Relaxed point defects in Hf2AlN (P63/mmc)

Each is one defect in a periodic cell, named by the atoms that it adds and removes. Nearby atoms may have rearranged, and its site needn't be the most stable one. Unless it was free, the lattice is the bulk crystal's, which may come from another functional.

One interstitial Be atom (Al18BeHf36N18), relaxed in r2SCAN with the lattice free:
73
Lattice="4.7807 8.2805 0 4.7807 -8.2805 0 0 0 -14.23" pbc="T T T"
N 0.002 -0.001 -14.183
N 3.18 0.007 -14.215
N 6.384 0.007 -14.215
N 1.598 2.748 -14.215
N 7.966 2.748 -14.215
N 4.782 2.759 -14.204
N 3.2 5.522 -14.215
N 6.364 5.522 -14.215
Hf 4.782 -4.576 -13.005
Hf 3.211 -1.854 -13.005
Hf 6.354 -1.854 -13.005
Hf 4.782 0.908 -12.936
Hf 3.179 3.685 -12.936
Hf 6.385 3.685 -12.936
Hf 1.573 0.906 -12.843
Hf 7.991 0.906 -12.843
Hf 4.782 6.464 -12.843
Al 4.782 -6.044 -10.659
Al 3.215 -3.666 -10.659
Al 6.349 -3.666 -10.659
Al 1.939 -1.12 -10.659
Al 7.625 -1.12 -10.659
Al 4.782 -0.952 -10.659
Be 0.002 -0.001 -10.659
Al 3.274 1.888 -10.659
Al 6.291 1.888 -10.659
Al 4.782 4.501 -10.659
Hf 1.573 0.906 -8.476
Hf 7.991 0.906 -8.476
Hf 4.782 6.464 -8.476
Hf 4.782 0.908 -8.383
Hf 3.179 3.685 -8.383
Hf 6.385 3.685 -8.383
Hf 4.782 -4.576 -8.314
Hf 3.211 -1.854 -8.314
Hf 6.354 -1.854 -8.314
N 0.002 -0.001 -7.136
N 3.18 0.007 -7.103
N 6.384 0.007 -7.103
N 1.598 2.748 -7.104
N 7.966 2.748 -7.103
N 4.782 2.759 -7.114
N 3.2 5.522 -7.104
N 6.364 5.522 -7.104
N 4.782 -2.761 -7.038
Hf 4.782 -6.455 -5.844
Hf 3.18 -3.686 -5.792
Hf 6.384 -3.686 -5.792
Hf 1.584 -0.915 -5.844
Hf 4.782 -0.911 -5.792
Hf 7.981 -0.915 -5.844
Hf 3.184 1.836 -5.837
Hf 6.38 1.836 -5.837
Hf 4.782 4.604 -5.837
Al 4.782 -4.644 -3.544
Al 3.152 -1.82 -3.544
Al 6.413 -1.82 -3.544
Al 1.577 0.909 -3.544
Al 4.782 0.945 -3.544
Al 7.987 0.909 -3.544
Al 3.212 3.666 -3.544
Al 6.353 3.666 -3.544
Al 4.782 6.46 -3.544
Hf 3.18 -3.686 -1.297
Hf 6.384 -3.686 -1.297
Hf 4.782 -0.911 -1.297
Hf 3.184 1.836 -1.252
Hf 6.38 1.836 -1.252
Hf 4.782 4.604 -1.252
Hf 4.782 -6.455 -1.245
Hf 1.584 -0.915 -1.245
Hf 7.981 -0.915 -1.245
N 4.782 -2.761 -0.051
